Relaxed structures: Imm2 Cu2GeTe3(121) on Cmc21 Al4CO4(010)

2 cells of Cu2GeTe3(121) on 2 of Al4CO4(010), with [3-1-1] along [001]; the film is strained by +3.7% and −4.1% in the plane and +0.8% along its normal. The learned potential PET-MAD placed the film on the substrate, for up to three pairs of terminations. DFT then relaxed up to 6 Å on each side of the interface, with the rest of the substrate held and the rest of the film rigid, and the same atoms of each slab alone.

The interface (80 Al, 20 C, 16 Cu, 8 Ge, 80 O and 24 Te atoms), relaxed in r2SCAN+rVV10:
228
Lattice="0 9.0732 0 -11.4638 0 0 0 0 48" pbc="T T F"
O -8.602 0.694 7.332
O -2.87 0.694 7.332
C -5.736 2.744 7.845
C -0.004 2.744 7.845
Al -9.935 1.727 8.11
Al -7.269 1.728 8.11
Al -4.203 1.727 8.11
Al -1.537 1.728 8.11
Al -8.6 8.577 8.786
Al -2.869 8.577 8.786
O -8.602 2.646 8.941
O -2.87 2.646 8.941
O -10.104 0.247 9.213
O -7.097 0.248 9.212
O -4.372 0.247 9.213
O -1.365 0.248 9.212
Al -5.731 4.031 9.153
Al 0.001 4.031 9.153
O -8.599 7.087 9.763
O -2.867 7.087 9.763
O -10.089 4.737 10.053
O -7.107 4.735 10.055
O -4.357 4.737 10.053
O -1.375 4.735 10.055
Al -5.735 9.025 10.221
Al -0.003 9.025 10.221
Al -8.599 3.7 10.33
Al -2.867 3.7 10.33
Al -9.915 6.362 10.837
Al -7.284 6.361 10.837
Al -4.183 6.362 10.837
Al -1.552 6.361 10.837
C -5.735 7.387 11.237
C -0.003 7.387 11.237
O -5.733 1.394 11.272
O -0.001 1.394 11.272
O -8.6 5.92 12.045
O -2.868 5.92 12.045
C -8.599 2.945 12.125
C -2.867 2.945 12.125
Al -10.144 1.898 12.416
Al -7.053 1.9 12.417
Al -4.412 1.898 12.416
Al -1.321 1.9 12.417
Al -5.732 8.337 12.937
Al 0 8.337 12.937
O -10.002 0.299 13.241
O -7.193 0.299 13.241
O -4.27 0.299 13.241
O -1.462 0.299 13.241
O -5.732 2.708 13.304
O 0 2.708 13.304
Al -8.598 4.527 13.282
Al -2.866 4.527 13.282
O -5.732 7.245 14.298
O 0 7.245 14.298
Al -8.598 9.064 14.32
Al -2.866 9.064 14.32
O -10.002 4.835 14.361
O -7.193 4.835 14.361
O -4.27 4.835 14.361
O -1.462 4.835 14.361
Al -5.732 3.8 14.665
Al 0 3.8 14.665
Al -10.153 6.432 15.202
Al -7.043 6.432 15.202
Al -4.421 6.432 15.202
Al -1.311 6.432 15.202
O -8.598 1.405 15.45
O -2.866 1.405 15.45
C -8.598 7.48 15.457
C -2.866 7.48 15.457
C -5.732 2.943 16.394
C 0 2.943 16.394
O -5.732 5.942 16.402
O 0 5.942 16.402
Al -9.909 1.895 16.65
Al -7.287 1.895 16.65
Al -4.177 1.895 16.65
Al -1.555 1.895 16.65
Al -8.598 8.337 17.187
Al -2.866 8.337 17.187
O -10.059 0.299 17.491
O -7.136 0.299 17.491
O -4.327 0.299 17.491
O -1.404 0.299 17.491
Al -5.732 4.527 17.532
Al 0 4.527 17.532
O -8.598 2.708 17.554
O -2.866 2.708 17.554
O -8.598 7.245 18.548
O -2.866 7.245 18.548
O -10.059 4.835 18.611
O -7.136 4.835 18.611
O -4.327 4.835 18.611
O -1.404 4.835 18.611
Al -5.732 9.064 18.57
Al 0 9.064 18.57
Al -8.598 3.8 18.915
Al -2.866 3.8 18.915
Al -9.909 6.432 19.452
Al -7.287 6.432 19.452
Al -4.177 6.432 19.452
Al -1.555 6.432 19.452
O -5.732 1.405 19.7
O 0 1.405 19.7
C -5.732 7.48 19.707
C 0 7.48 19.707
C -8.598 2.943 20.644
C -2.866 2.943 20.644
O -8.598 5.942 20.652
O -2.866 5.942 20.652
Al -10.153 1.895 20.9
Al -7.043 1.895 20.9
Al -4.421 1.895 20.9
Al -1.311 1.895 20.9
Al -5.732 8.337 21.437
Al 0 8.337 21.437
O -10.002 0.299 21.741
O -7.193 0.299 21.741
O -4.27 0.299 21.741
O -1.462 0.299 21.741
O -5.732 2.708 21.804
O 0 2.708 21.804
Al -8.598 4.527 21.782
Al -2.866 4.527 21.782
O -5.732 7.245 22.798
O 0 7.245 22.798
Al -8.598 9.064 22.82
Al -2.866 9.064 22.82
O -10.002 4.835 22.861
O -7.193 4.835 22.861
O -4.27 4.835 22.861
O -1.462 4.835 22.861
Al -5.734 3.79 23.171
Al -0.004 3.791 23.159
Al -10.158 6.427 23.719
Al -7.038 6.429 23.716
Al -4.413 6.434 23.679
Al -1.317 6.434 23.684
C -2.867 7.476 23.925
O -8.605 1.379 24.042
O -2.883 1.38 24.007
C -8.594 7.482 23.985
C -5.734 2.909 24.898
C -0.041 2.883 24.853
O -5.692 5.942 24.885
O -0.036 5.93 24.878
Al -4.205 1.839 25.195
Al -1.57 1.834 25.224
Al -9.935 1.884 25.249
Al -7.31 1.901 25.255
Al -8.615 8.342 25.73
Al -2.895 8.286 25.668
O -4.39 0.217 25.975
O -1.411 0.205 26.003
O -10.111 0.252 26.033
Al -5.688 4.516 25.988
Al -0.078 4.469 25.954
O -7.136 0.296 26.102
O -2.907 2.587 26.208
O -8.624 2.665 26.218
O -10.1 4.807 26.877
O -7.127 4.832 26.924
O -1.479 4.846 27
O -2.957 7.207 27.013
O -8.646 7.26 27.101
Al -5.727 8.882 27.091
Al -0.036 8.97 27.129
O -4.359 4.788 27.153
Al -2.872 3.846 27.421
Al -8.609 3.964 27.457
Al -9.944 6.282 27.857
Al -7.352 6.314 27.92
Al -1.662 6.379 27.933
Al -4.185 6.386 28.071
C -0.037 7.337 28.214
C -5.808 7.375 28.275
Te -0.025 2.118 28.537
O -8.664 5.404 28.777
O -2.857 5.944 29.143
Ge -5.156 1.439 29.2
Te -7.59 2.428 29.625
Te -3.055 3.176 30.033
Ge -0.11 7.612 30.132
Cu -6.042 7.279 30.189
Te -9.021 8.537 30.498
Cu -0.524 2.99 30.809
Te -10.692 5.075 31.323
Te -4.561 9.033 31.328
Cu -8.356 4.005 31.5
Cu -1.998 8.367 31.487
Te -6.612 5.772 32.136
Ge -4.146 4.684 32.227
Te -0.805 1.251 32.566
Ge -9.81 0.342 32.766
Te -7.968 2.178 33.326
Te -2.35 6.53 33.277
Cu -5.557 1.016 33.451
Cu -11.399 5.682 33.654
Te -4.131 2.956 34.255
Te -9.713 7.418 34.421
Cu -7.302 6.552 34.474
Cu -1.788 2.132 34.711
Te -0.029 3.843 35.344
Te -5.761 8.38 35.344
Ge -9.081 2.836 35.655
Ge -3.349 7.373 35.655
Te -1.6 0.223 36.36
Te -7.332 4.759 36.36
Cu -4.944 3.858 36.539
Cu -10.675 8.394 36.539
Te -8.958 0.957 37.435
Te -3.226 5.494 37.435
Cu -0.799 4.514 37.692
Cu -6.531 9.051 37.692
Te -4.934 1.933 38.209
Te -10.666 6.47 38.209
Ge -2.515 1.081 38.807
Ge -8.246 5.618 38.807
Cu -10.082 2.461 39.121
Cu -4.35 6.998 39.121
Te -1 2.964 39.687
Te -6.732 7.5 39.687
Cu -6.456 2.851 39.854
Cu -0.725 7.388 39.854
Te -8.534 3.817 40.646
Te -2.802 8.354 40.646

The strained slab of Imm2 Cu2GeTe3(121) alone (16 Cu, 8 Ge and 24 Te atoms), relaxed in r2SCAN+rVV10:
48
Lattice="0 9.0732 0 -11.4638 0 0 0 0 25.6" pbc="T T F"
Te -7.384 2.315 7.287
Te -1.652 6.852 7.287
Te -3.194 4.288 8.055
Te -8.926 8.825 8.055
Ge -5.22 2.322 8.753
Ge -10.952 6.858 8.752
Cu -1.141 3.226 8.95
Cu -6.873 7.763 8.95
Te -10.38 4.36 8.985
Te -4.648 8.896 8.985
Cu -7.919 3.659 9.351
Cu -2.186 8.195 9.351
Te -0.926 1.125 10.221
Te -6.658 5.662 10.221
Ge -9.863 0.384 10.477
Ge -4.131 4.92 10.477
Cu -5.451 1.083 11.124
Cu -11.183 5.619 11.124
Te -7.948 2.016 11.288
Te -2.216 6.552 11.288
Te -4.064 2.952 12.191
Te -9.796 7.489 12.191
Cu -1.632 2.182 12.437
Cu -7.364 6.718 12.437
Te -11.452 3.976 13.198
Te -5.72 8.512 13.198
Ge -9.039 2.969 13.509
Ge -3.308 7.506 13.509
Te -1.559 0.355 14.214
Te -7.291 4.892 14.214
Cu -4.902 3.99 14.393
Cu -10.634 8.527 14.393
Te -8.917 1.09 15.29
Te -3.185 5.627 15.29
Cu -6.49 0.11 15.546
Cu -0.758 4.647 15.546
Te -4.893 2.066 16.063
Te -10.625 6.602 16.063
Ge -2.473 1.214 16.661
Ge -8.205 5.75 16.661
Cu -10.041 2.594 16.975
Cu -4.309 7.13 16.975
Te -0.959 3.096 17.541
Te -6.691 7.633 17.541
Cu -6.415 2.984 17.708
Cu -0.683 7.52 17.708
Te -8.493 3.95 18.5
Te -2.761 8.486 18.5
